Relaxed point defects in AgCuInGaTe4 (I-4)

Each is one defect in a periodic cell, named by the atoms that it adds and removes. Nearby atoms may have rearranged, and its site needn't be the most stable one. Unless it was free, the lattice is the bulk crystal's, which may come from another functional.

One Te vacancy (Ag6Cu6Ga6In6Te23, charge -2), relaxed in HSE06:
47
Lattice="3.1279 -9.3837 -6.1251 3.1279 9.3837 -6.1251 9.3837 -3.1279 6.1251" pbc="T T T"
Cu 6.256 -2.991 -9.158
Te 11.074 -1.541 -7.845
Te 7.709 -4.568 -7.646
Te 4.796 4.635 -7.611
Te 5.069 -1.343 -7.543
Ag 8.62 2.25 -6.503
Ag 3.287 -3.034 -6.217
Ga 6.387 -6.265 -6.145
Ag 9.503 -3.03 -6.121
Ga 6.638 0.58 -6.097
Ag 3.19 9.234 -6.058
Ag 3.102 3.072 -6.02
Ga 6.24 6.27 -6.048
Te 7.863 4.609 -4.78
Te 7.965 -7.672 -4.669
Te 10.861 1.348 -4.741
Te 4.777 -4.81 -4.629
Te 7.831 -1.436 -4.568
Te 14.123 -1.446 -4.616
Te 10.944 -4.813 -4.546
Te 4.589 1.374 -4.444
Te 4.84 7.746 -4.426
Cu 2.886 -5.889 -3.374
Cu 9.305 6.12 -3.163
Cu 9.449 -0.088 -3.097
In 12.438 3.028 -3.119
Cu 9.33 -6.208 -3.028
In 6.368 -3.159 -2.998
In 12.598 -3.167 -2.983
Cu 3.026 -0.041 -2.981
In 6.201 3.129 -3.04
In 6.057 -8.741 -2.677
Te 8.028 1.523 -1.577
Te 10.796 4.694 -1.557
Te 10.829 -7.765 -1.524
Te 4.535 -1.602 -1.538
Te 10.812 -1.597 -1.49
Te 1.678 1.557 -1.464
Te 7.833 -4.89 -1.367
Ga 9.385 -9.485 -0.1
Ag 6.315 -0.065 -0.064
Ga 9.359 -3.228 -0.009
Ga 9.369 3.121 0.022
Te 10.97 -4.617 1.546
Te 7.814 -1.773 1.548
Te 10.997 1.773 1.587
In 9.391 0.005 3.068

One Te vacancy (Ag6Cu6Ga6In6Te23, charge +1, atomic moments summing to 0.6 μB), relaxed in HSE06:
47
Lattice="3.1279 -9.3837 -6.1251 3.1279 9.3837 -6.1251 9.3837 -3.1279 6.1251" pbc="T T T"
Cu 6.295 -3.161 -9.26
Te 4.883 -1.563 -7.764
Te 7.663 -4.655 -7.708
Te 4.788 4.58 -7.683
Te 11.052 -1.637 -7.499
Ga 6.285 -6.255 -6.174
Ga 6.108 6.236 -6.18
Ag 9.288 -3.205 -6.063
Ag 3.164 -3.066 -6.149
Ga 5.853 -0.351 -5.74
Te 4.756 -4.75 -4.655
Te 10.962 -4.804 -4.575
Te 14.169 -1.441 -4.623
Te 10.92 1.346 -4.613
Te 7.757 4.857 -4.624
Te 4.643 7.696 -4.619
Te 7.836 -7.467 -4.508
Te 7.852 -1.405 -4.534
Te 4.58 1.491 -4.548
Cu 2.881 -5.851 -3.454
In 12.496 -3.037 -3.077
In 12.475 3.087 -3.069
Cu 9.512 -6.221 -3.018
In 6.254 -3.131 -2.968
Cu 3.115 -0.018 -3.042
Cu 9.363 0.052 -3.025
In 6.298 3.12 -3.006
Cu 9.268 6.275 -3.038
Te 8.04 -4.71 -1.551
Te 10.764 4.707 -1.593
Te 10.837 -7.792 -1.507
Te 4.514 -1.539 -1.491
Te 10.757 -1.531 -1.531
Te 1.716 1.54 -1.543
Te 7.949 1.515 -1.475
Ga 9.429 -9.416 -0.021
Ga 9.395 -3.131 0.044
Ag 12.405 0.024 -0.01
Ga 9.385 3.156 -0.006
Ag 6.186 0.058 0.106
Ag 6.532 -5.985 0.285
Te 10.939 1.733 1.545
Te 10.978 -4.566 1.554
Te 7.769 -1.744 1.555
In 4.153 -0.797 2.142
In 9.368 -0.014 3.061
Ag 9.378 -3.168 6.031

One interstitial H atom (Ag6Cu6Ga6HIn6Te24, charge +1), loosely relaxed in r2SCAN+rVV10:
49
Lattice="3.1279 -9.3837 -6.1251 3.1279 9.3837 -6.1251 9.3837 -3.1279 6.1251" pbc="T T T"
Cu 6.263 -3.152 -9.185
H 6.829 2.214 -8.633
Te 7.669 -4.648 -7.658
Te 4.844 -1.624 -7.694
Te 11.129 -1.65 -7.638
Te 4.81 4.661 -7.614
Te 7.894 1.433 -7.446
Ga 6.267 -6.281 -6.156
Ag 9.368 -3.135 -6.119
Ga 6.155 -0.09 -6.037
Te 7.902 -7.639 -4.603
Te 4.717 -4.797 -4.626
Te 10.9 -4.844 -4.591
Te 7.877 -1.41 -4.57
Te 14.107 -1.433 -4.63
Te 4.622 1.422 -4.566
Te 10.906 1.399 -4.571
Te 7.863 4.875 -4.564
Te 4.632 7.644 -4.586
Cu 2.859 -5.912 -3.363
In 6.378 -9.479 -3.164
Cu 9.409 -6.256 -3.067
Cu 3.117 -0.005 -3.068
Cu 9.377 0.006 -3.059
In 6.274 -3.106 -3.005
In 12.479 -3.114 -3.043
In 6.27 3.125 -3.043
Te 1.722 1.509 -1.551
Te 10.796 -7.765 -1.535
Te 8.021 -4.73 -1.548
Te 4.531 -1.491 -1.528
Te 10.772 -1.501 -1.527
Te 7.993 1.517 -1.532
Te 10.792 4.747 -1.521
Ga 9.375 -9.36 -0.017
Ag 12.504 -6.244 -0.01
Ga 3.146 -3.11 0.001
Ga 9.385 -3.116 0.021
Ag 0.03 -0.012 -0.016
Ag 6.272 0.004 -0.009
Ag 12.476 -0.016 0.017
Ga 9.387 3.134 0.009
Ag 6.347 -6.143 0.077
Te 11.001 -4.534 1.537
Te 7.763 -1.722 1.54
Te 10.993 1.727 1.546
In 9.374 -6.229 3.072
Cu 6.279 -3.13 3.07
In 9.377 -0.001 3.062

One interstitial H atom (Ag6Cu6Ga6HIn6Te24, charge -1), relaxed in r2SCAN+rVV10:
49
Lattice="3.1279 -9.3837 -6.1251 3.1279 9.3837 -6.1251 9.3837 -3.1279 6.1251" pbc="T T T"
Cu 6.345 -3.071 -9.196
Te 7.683 -4.649 -7.67
Te 4.882 -1.611 -7.674
Te 11.194 -1.578 -7.713
Te 7.681 1.63 -7.676
Te 4.874 4.689 -7.729
Ag 9.427 -3.068 -6.245
Ag 3.205 3.122 -6.215
Ga 6.249 -6.266 -6.146
Ga 6.272 0.018 -6.139
Ag 9.336 3.136 -6.066
Te 7.902 -7.618 -4.611
Te 4.66 -4.833 -4.613
Te 7.891 -1.418 -4.637
Te 14.161 -1.396 -4.623
Te 4.654 1.411 -4.607
Te 10.937 1.442 -4.577
Te 4.663 7.735 -4.628
Te 10.83 -4.744 -4.543
Te 7.887 4.922 -4.547
In 6.307 -9.357 -3.083
Cu 3.15 -6.245 -3.096
In 6.248 -3.093 -3.071
In 12.558 -3.108 -3.073
Cu 9.436 -0.038 -3.136
Cu 3.09 0.051 -3.077
In 6.275 3.149 -3.088
Cu 9.322 -6.161 -3.02
In 12.438 3.266 -2.977
Te 7.972 1.461 -1.658
Te 4.488 -1.502 -1.571
Te 10.807 -1.514 -1.553
Te 10.772 -7.719 -1.536
Te 7.909 -4.704 -1.484
Te 1.684 1.528 -1.534
Te 10.624 4.561 -1.395
Ag 6.24 -0.017 -0.075
Ag 12.405 6.192 -0.146
Ga 9.401 -9.338 0.011
Ag 12.51 -6.227 -0.012
Ga 3.124 -3.127 -0.002
Ga 9.387 -3.106 0.006
Ga 8.81 2.462 0.637
Te 10.994 -4.515 1.529
Te 7.78 -1.708 1.523
H 7.976 1.442 1.549
Te 11.161 1.718 1.536
In 9.398 0.086 3.008
Cu 6.431 -3.181 3.125

One interstitial H atom (Ag6Cu6Ga6HIn6Te24, atomic moments summing to 0.6 μB), loosely relaxed in r2SCAN+rVV10:
49
Lattice="3.1279 -9.3837 -6.1251 3.1279 9.3837 -6.1251 9.3837 -3.1279 6.1251" pbc="T T T"
Cu 6.291 -3.124 -9.204
Cu 6.246 3.077 -9.049
Te 7.659 -4.647 -7.652
Te 4.876 -1.627 -7.67
Te 7.803 1.502 -7.695
Te 4.779 4.752 -7.707
Te 11.214 -1.71 -7.644
H 5.77 2.579 -7.625
Ga 6.255 -6.279 -6.114
Ag 3.159 -3.162 -6.129
Ag 9.408 -3.148 -6.132
Ga 6.281 -0.01 -6.137
Ag 3.139 3.146 -6.141
Te 7.925 -7.669 -4.628
Te 10.917 -4.866 -4.582
Te 7.887 -1.416 -4.605
Te 14.17 -1.412 -4.584
Te 4.67 1.415 -4.617
Te 10.928 1.407 -4.625
Te 7.879 4.843 -4.632
Te 4.693 7.664 -4.585
Te 4.619 -4.907 -4.54
In 6.424 -9.477 -3.069
Cu 9.401 -6.274 -3.071
In 6.26 -3.134 -3.078
In 12.542 -3.136 -3.075
Cu 3.142 0.009 -3.107
Cu 9.41 0.007 -3.11
In 6.265 3.141 -3.068
Te 8.007 -4.735 -1.569
Te 4.542 -1.504 -1.571
Te 10.824 -1.489 -1.581
Te 1.743 1.508 -1.565
Te 8.025 1.531 -1.58
Te 10.809 -7.785 -1.547
Te 10.77 4.803 -1.535
Ga 9.421 -3.105 -0.053
Ag 6.296 0.003 -0.07
Ga 9.422 -9.402 -0.003
Ag 6.286 -6.247 -0.036
Ga 3.139 -3.109 -0.022
Ag 0.047 -0.009 -0.008
Ga 9.401 3.146 -0.017
Te 11.023 -4.51 1.479
Te 7.799 -1.718 1.487
Te 11.019 1.742 1.522
In 9.332 -6.147 3.019
Cu 6.291 -3.141 2.975
In 9.405 0.001 3.037

One interstitial Cl atom (Ag6ClCu6Ga6In6Te24, charge -1), relaxed in r2SCAN+rVV10:
49
Lattice="3.1279 -9.3837 -6.1251 3.1279 9.3837 -6.1251 9.3837 -3.1279 6.1251" pbc="T T T"
Cu 6.331 -3.137 -9.155
In 9.346 0.003 -9.194
Te 4.877 -1.601 -7.688
Te 11.177 -1.567 -7.73
Te 4.871 4.645 -7.709
Te 7.696 -4.661 -7.633
Te 7.666 1.62 -7.627
Ag 9.43 -3.041 -6.216
Ga 6.206 -6.256 -6.138
Ag 3.228 -3.059 -6.06
Ga 6.242 0 -6.119
Ga 12.55 -0.016 -6.077
Te 7.753 -7.69 -4.637
Te 4.675 -4.832 -4.568
Te 10.933 -4.655 -4.587
Te 7.86 -1.43 -4.628
Te 14.187 -1.416 -4.577
Te 4.598 1.393 -4.627
Te 10.914 1.388 -4.6
Te 7.871 4.864 -4.638
Te 4.641 7.647 -4.594
In 6.217 3.155 -3.161
Cu 9.529 -6.382 -3.123
Cu 3.172 -6.257 -3.07
Cu 3.106 0.024 -3.07
Cu 9.393 -0.044 -3.139
In 12.486 3.142 -3.053
Cu 9.421 6.179 -3.069
In 6.314 -3.159 -3.032
In 12.539 -3.041 -3.021
Te 7.977 1.553 -1.757
Te 8.064 -4.828 -1.616
Te 4.497 -1.551 -1.606
Te 10.75 -1.501 -1.511
Te 1.71 1.503 -1.539
Te 10.753 4.674 -1.497
Te 10.88 -7.779 -1.333
Ag 6.267 -0.078 -0.181
Ag 12.539 0.01 -0.065
Ag 6.31 -6.231 -0.02
Ga 9.395 -3.22 -0.014
Ga 3.118 -3.124 -0.022
Ag 12.499 6.215 -0.038
Ga 9.305 3.011 0.106
Te 7.784 -1.872 1.488
Cl 7.801 1.499 1.516
Te 11.017 -4.55 1.557
Te 11.153 1.723 1.556
In 9.375 0.001 3.022

One interstitial Cl atom (Ag6ClCu6Ga6In6Te24, charge +1), loosely relaxed in r2SCAN+rVV10:
49
Lattice="3.1279 -9.3837 -6.1251 3.1279 9.3837 -6.1251 9.3837 -3.1279 6.1251" pbc="T T T"
Cu 6.298 -3.152 -9.156
Cl 6.532 1.574 -8.669
Te 11.134 -1.748 -7.694
Te 4.784 4.699 -7.665
Te 7.696 -4.662 -7.637
Te 4.941 -1.602 -7.646
Te 8.321 1.228 -7.006
Ga 6.235 -6.256 -6.143
Ag 9.415 -3.184 -6.081
Ag 3.221 3.106 -6.055
Ga 6.355 -0.248 -5.867
Te 13.94 -1.359 -4.82
Te 4.658 -4.759 -4.671
Te 7.865 -7.611 -4.576
Te 10.986 -4.856 -4.563
Te 4.753 1.37 -4.569
Te 4.562 7.719 -4.585
Te 10.858 1.346 -4.547
Te 7.765 4.939 -4.532
Te 7.936 -1.628 -4.349
Cu 2.724 -5.834 -3.513
In 6.403 -9.516 -3.15
Cu 9.427 -6.244 -3.101
Cu 3.179 0.006 -3.084
In 12.585 -3.105 -3.047
Cu 9.41 -0.072 -2.964
In 6.304 3.099 -2.993
In 6.199 -3.257 -2.888
Te 10.793 -7.748 -1.568
Te 1.751 1.505 -1.565
Te 8.089 -4.769 -1.49
Te 4.53 -1.495 -1.501
Te 10.894 -1.508 -1.478
Te 8.031 1.49 -1.49
Te 10.776 4.731 -1.539
Ga 9.23 -9.308 -0.171
Ag 12.488 -6.17 -0.067
Ga 3.054 -3.056 -0.004
Ga 9.433 -3.084 0.021
Ag 6.239 0.043 0.023
Ga 9.444 3.097 0.039
Ag 6.43 -5.952 0.269
Te 7.779 -1.705 1.52
Te 11.012 -4.514 1.552
Te 11.058 1.698 1.572
In 9.356 -6.208 3.041
Cu 6.33 -3.152 3.022
In 9.396 -0.006 3.063
Ag 9.355 -3.076 6.058

One interstitial Cl atom (Ag6ClCu6Ga6In6Te24, atomic moments summing to 0.8 μB), loosely relaxed in r2SCAN+rVV10:
49
Lattice="3.1279 -9.3837 -6.1251 3.1279 9.3837 -6.1251 9.3837 -3.1279 6.1251" pbc="T T T"
Cu 6.306 -3.157 -9.167
In 9.294 -0.017 -9.189
Te 11.167 -1.57 -7.757
Te 4.891 -1.596 -7.692
Te 4.866 4.651 -7.69
Te 7.676 -4.654 -7.63
Te 7.649 1.624 -7.622
Ga 6.147 -6.232 -6.161
Ag 9.403 -3.012 -6.224
Ag 3.147 3.162 -6.154
Ga 6.224 0.02 -6.111
Ga 12.524 -0.03 -6.087
Ag 3.235 -3.005 -6.047
Te 7.652 -7.682 -4.646
Te 4.626 -4.824 -4.567
Te 10.945 -4.64 -4.631
Te 7.859 -1.403 -4.619
Te 14.184 -1.411 -4.587
Te 4.597 1.41 -4.601
Te 10.907 1.389 -4.609
Te 7.875 4.845 -4.635
Te 4.625 7.625 -4.603
Cu 9.634 -6.416 -3.132
Cu 3.148 -6.259 -3.055
In 6.33 -3.178 -3.075
Cu 9.417 -0.051 -3.125
In 12.491 3.122 -3.06
In 6.221 3.154 -3.125
Cu 9.411 6.185 -3.087
In 12.559 -3.044 -3.021
Cu 3.154 0.009 -3.038
Te 8.015 1.554 -1.726
Te 8.105 -4.88 -1.647
Te 4.565 -1.554 -1.576
Te 1.708 1.485 -1.553
Te 10.781 -1.503 -1.511
Te 10.777 4.706 -1.521
Te 10.944 -7.81 -1.295
Ag 6.317 -0.06 -0.142
Ag 6.313 -6.23 -0.041
Ga 9.441 -3.245 -0.047
Ga 3.133 -3.122 -0.017
Ga 9.343 3.075 0.048
Ag 12.509 6.223 -0.027
Te 7.795 -1.9 1.455
Te 11.025 -4.54 1.591
Cl 7.641 1.498 1.587
Te 11.081 1.729 1.552
In 9.38 -0.042 3

One interstitial O atom (Ag6Cu6Ga6In6OTe24, charge -2), loosely relaxed in r2SCAN+rVV10:
49
Lattice="3.1279 -9.3837 -6.1251 3.1279 9.3837 -6.1251 9.3837 -3.1279 6.1251" pbc="T T T"
Cu 6.191 -3.133 -9.153
Cu 6.304 3.138 -9.065
Te 7.791 1.471 -7.782
Te 7.687 -4.622 -7.684
Te 4.847 -1.61 -7.596
Te 5.077 4.781 -7.542
Te 11.149 -1.614 -7.436
Ga 6.327 0.053 -6.151
Ag 3.239 3.238 -6.236
Ga 6.278 -6.203 -6.111
Ag 9.368 -3.183 -6.036
Ga 12.549 0.012 -5.996
Te 4.376 7.677 -4.664
Te 4.635 -4.852 -4.569
Te 7.892 -1.372 -4.563
Te 4.643 1.422 -4.643
Te 7.906 4.597 -4.636
Te 7.867 -7.547 -4.549
Te 10.965 -4.867 -4.54
Te 14.222 -1.38 -4.531
Te 10.966 1.44 -4.491
In 6.428 -9.683 -3.295
In 6.257 -3.109 -3.074
In 12.57 -3.104 -3.052
Cu 3.106 0.045 -3.139
Cu 9.411 -6.219 -3.012
Cu 9.394 0.039 -3.017
In 6.268 3.054 -3.034
In 12.601 3.085 -2.863
Te 4.539 -1.466 -1.656
Te 10.666 4.786 -1.722
Te 10.789 -7.793 -1.509
Te 7.995 -4.694 -1.517
Te 10.842 -1.494 -1.525
Te 1.758 1.539 -1.534
Te 7.978 1.49 -1.445
Ag 6.339 -6.418 -0.105
Ag 12.486 -6.257 0.037
Ga 9.421 -3.094 0.028
Ag 6.132 0.003 0.045
Ga 9.457 3.181 -0.036
Ga 3.475 -2.703 0.463
Te 7.808 -1.688 1.524
Te 11.017 1.713 1.521
Te 10.962 -4.55 1.564
O 4.505 -1.632 1.647
Cu 5.817 -2.781 2.739
In 9.403 0.007 3.055
Ag 9.228 -3.101 5.951

One interstitial O atom (Ag6Cu6Ga6In6OTe24, charge -1, atomic moments summing to 0.8 μB), loosely relaxed in r2SCAN+rVV10:
49
Lattice="3.1279 -9.3837 -6.1251 3.1279 9.3837 -6.1251 9.3837 -3.1279 6.1251" pbc="T T T"
Cu 6.203 -3.114 -9.187
Cu 6.288 3.186 -9.041
Te 7.778 1.484 -7.795
Te 7.669 -4.613 -7.692
Te 4.852 -1.603 -7.617
Te 5.031 4.842 -7.551
Te 11.128 -1.564 -7.364
Ga 6.32 0.056 -6.162
Ag 3.247 3.244 -6.239
Ga 6.275 -6.223 -6.112
Ag 3.14 -3.136 -6.095
Ag 9.328 -3.178 -6.03
Te 4.624 1.413 -4.653
Te 7.908 4.492 -4.718
Te 4.401 7.71 -4.689
Te 7.89 -7.623 -4.587
Te 4.655 -4.85 -4.555
Te 7.873 -1.363 -4.556
Te 10.923 -4.856 -4.527
Te 14.236 -1.382 -4.49
Te 10.993 1.434 -4.5
In 6.441 -9.691 -3.274
Cu 8.87 6.416 -3.252
Cu 3.122 0.034 -3.105
Cu 9.38 -6.258 -3.024
In 6.242 -3.088 -3.045
In 12.549 -3.105 -3.042
Cu 9.414 0.031 -3.05
In 6.22 3.045 -3.032
In 12.582 3.162 -2.931
Te 10.618 4.879 -1.719
Te 4.554 -1.438 -1.572
Te 1.741 1.571 -1.572
Te 10.808 -7.771 -1.516
Te 8.008 -4.68 -1.537
Te 10.837 -1.472 -1.523
Te 8.013 1.525 -1.504
Ag 6.418 -6.471 -0.17
Ga 9.423 -3.081 0.019
Ag 6.274 0.014 0.005
Ga 9.392 3.23 -0.043
Ga 9.504 -9.348 0.152
Ga 3.468 -2.766 0.472
Te 10.996 -4.529 1.54
Te 7.792 -1.718 1.544
Te 11.008 1.765 1.464
O 4.472 -1.875 1.855
In 9.396 0.048 3.008
Ag 9.247 -3.053 5.949

One interstitial O atom (Ag16Cu16Ga16In16OTe64), relaxed in r2SCAN+rVV10:
129
Lattice="0 -12.5116 -12.2502 -12.5116 0 -12.2502 12.5116 0 -12.2502" pbc="T T T"
Cu 0.001 -9.405 -33.701
Te 1.404 -10.915 -32.176
Ag -3.07 -9.373 -30.552
Ga -6.29 -12.479 -30.549
Te -1.582 -11.17 -29.113
Te 4.665 -11.124 -29.11
Te 1.629 -7.693 -29.106
In 0.034 -9.447 -27.583
Cu -3.103 -6.3 -27.611
Cu 3.155 -6.312 -27.578
Cu -9.402 -12.503 -27.519
In -6.261 -9.357 -27.503
In -0.026 -3.136 -27.523
Te 8.006 -11 -26.074
Te -1.711 -7.82 -26.099
Te 1.775 -4.753 -26.082
Te 1.758 -11.05 -26.043
Te -4.517 -11.009 -26.037
Te 4.551 -7.8 -26.03
Ag 0.201 -6.5 -24.642
Ga -2.903 -3.418 -24.577
Ga 3.191 -9.46 -24.503
Ga -3.115 -9.386 -24.504
Ag 6.268 -6.269 -24.484
Ag -0.014 -0.025 -24.462
Ag -6.245 -6.232 -24.432
Te -1.237 -4.754 -23.061
Te 4.796 -10.863 -22.952
Te -7.753 -10.775 -22.969
Te -1.508 -10.791 -22.96
Te 10.972 -10.804 -22.956
Te -4.699 -7.963 -22.953
Te 7.77 -7.996 -22.955
Te 4.744 -4.55 -22.973
O -3.794 -2.937 -23.048
Te 1.544 -1.726 -22.971
Te 1.599 -8.092 -22.928
In -3.085 -6.154 -21.494
Cu 0.039 -3.177 -21.491
In -9.359 -12.508 -21.442
In 3.097 -12.493 -21.398
Cu -6.232 -9.367 -21.447
Cu -0.039 -9.378 -21.406
Cu 6.236 -9.383 -21.432
In -9.361 -6.257 -21.438
In 3.124 -6.258 -21.436
In 9.385 -6.269 -21.431
In 9.335 -12.402 -21.306
Te -4.875 -4.577 -19.973
Te -1.417 -1.664 -19.999
Te -4.841 -10.893 -19.921
Te 1.379 -10.869 -19.884
Te -7.639 -7.875 -19.918
Te 4.839 -7.878 -19.912
Te 11.115 -7.894 -19.924
Te -1.433 -7.839 -19.923
Te 7.662 -4.651 -19.916
Te 1.419 -4.642 -19.903
Te 4.867 -1.631 -19.928
Te 7.603 -10.814 -19.803
Ag -9.368 -9.407 -18.382
Ag -3.11 -9.387 -18.362
Ga -12.495 -6.285 -18.389
Ga -0.011 -6.254 -18.383
Ga 6.259 -6.271 -18.381
Ga -6.211 -6.238 -18.422
Ag 9.402 -3.157 -18.36
Ag -3.136 -3.118 -18.381
Ag 3.157 -3.136 -18.356
Ga -0.004 -0.068 -18.437
Ag 3.125 -9.377 -18.332
Ag -9.527 -3.251 -18.197
Te -4.63 -7.653 -16.858
Te 1.61 -1.427 -16.862
Te 7.881 -1.423 -16.858
Te -1.61 -11.112 -16.829
Te 4.62 -11.073 -16.766
Te 7.856 -7.68 -16.843
Te 1.596 -7.648 -16.828
Te -7.825 -4.897 -16.827
Te 4.657 -4.866 -16.837
Te 10.925 -4.873 -16.85
Te -1.619 -4.838 -16.848
Te -4.648 -1.409 -16.835
Cu 3.139 -0.021 -15.351
In -6.242 -9.386 -15.337
In -0.005 -9.381 -15.297
Cu -3.118 -6.257 -15.324
Cu 3.128 -6.249 -15.309
In 6.293 -3.158 -15.315
In -6.252 -3.136 -15.298
In -0.001 -3.132 -15.306
Cu -3.123 -0.007 -15.313
Te 1.701 -10.998 -13.754
Te -1.731 -7.76 -13.783
Te 4.519 -7.73 -13.75
Te -4.523 -4.759 -13.79
Te 1.72 -4.75 -13.781
Te 7.999 -4.831 -13.835
Te -7.972 -1.509 -13.783
Te -1.723 -1.514 -13.781
Te 4.53 -1.545 -13.83
Te 10.752 -1.532 -13.752
Ag 6.277 -0.025 -12.356
Ga -3.129 -9.386 -12.251
Ga -9.369 -3.136 -12.26
Ga -3.127 -3.137 -12.251
Ga 3.124 -9.379 -12.239
Ag -0.001 -6.261 -12.221
Ga 3.131 -3.132 -12.25
Ag -6.241 0.001 -12.227
Ag 0.006 -0.006 -12.224
Te 1.518 -7.98 -10.699
Te -1.519 -4.538 -10.71
Te 4.759 -4.483 -10.677
Te -4.733 -1.735 -10.712
Te 1.527 -1.724 -10.704
Te 7.469 -1.512 -10.381
Cu -6.247 -3.146 -9.196
Cu -0.006 -3.127 -9.192
In -3.12 -0.009 -9.182
Cu 6.008 -3.01 -8.967
Te 1.389 -4.659 -7.682
Te -1.395 -1.627 -7.66
Te 4.647 -1.565 -7.428
Ga -6.237 -0.016 -6.149
Ga -0.002 -0.005 -6.118
Te 1.569 -1.39 -4.523
Cu -3.118 -0.031 -3.083

One interstitial F atom (Ag6Cu6FGa6In6Te24, charge +1), loosely relaxed in r2SCAN+rVV10:
49
Lattice="3.1279 -9.3837 -6.1251 3.1279 9.3837 -6.1251 9.3837 -3.1279 6.1251" pbc="T T T"
Ag 6.264 0.001 -12.236
Cu 6.279 -3.167 -9.21
F 7.486 2.307 -8.777
Te 4.835 -1.598 -7.779
Te 7.659 -4.668 -7.666
Te 11.217 -1.732 -7.625
Te 4.866 4.627 -7.597
Te 8.104 1.214 -7.177
Ga 6.213 -6.256 -6.139
Ag 9.36 -3.14 -6.141
Ga 6.07 -0.1 -6.054
Te 4.66 -4.661 -4.757
Te 7.814 -7.638 -4.56
Te 10.885 -4.847 -4.602
Te 7.887 -1.378 -4.605
Te 14.133 -1.386 -4.614
Te 4.595 1.435 -4.566
Te 7.879 4.872 -4.57
Te 4.645 7.649 -4.587
Te 10.979 1.383 -4.509
Cu 2.868 -5.81 -3.422
In 6.427 -9.579 -3.106
Cu 9.375 -6.25 -3.095
In 6.237 -3.109 -3.052
In 12.47 -3.073 -3.107
Cu 3.094 0.009 -3.061
In 6.271 3.129 -3.057
Cu 9.369 0.019 -3.047
Te 10.754 -7.765 -1.572
Te 7.99 -4.729 -1.578
Te 4.528 -1.48 -1.546
Te 10.76 -1.508 -1.544
Te 1.694 1.514 -1.54
Te 7.965 1.516 -1.526
Te 10.827 4.72 -1.514
Ag 12.42 -6.137 -0.127
Ga 9.396 -9.377 -0.015
Ga 3.159 -3.106 -0.002
Ga 9.358 -3.111 -0.003
Ag 6.21 0.047 0.016
Ag 12.457 -0.004 -0.006
Ga 9.377 3.13 0.001
Ag 6.435 -6.14 0.15
Te 10.981 -4.506 1.529
Te 7.748 -1.702 1.51
Te 10.98 1.724 1.54
Cu 6.354 -3.179 3.043
In 9.451 -6.246 3.111
In 9.366 -0.001 3.056
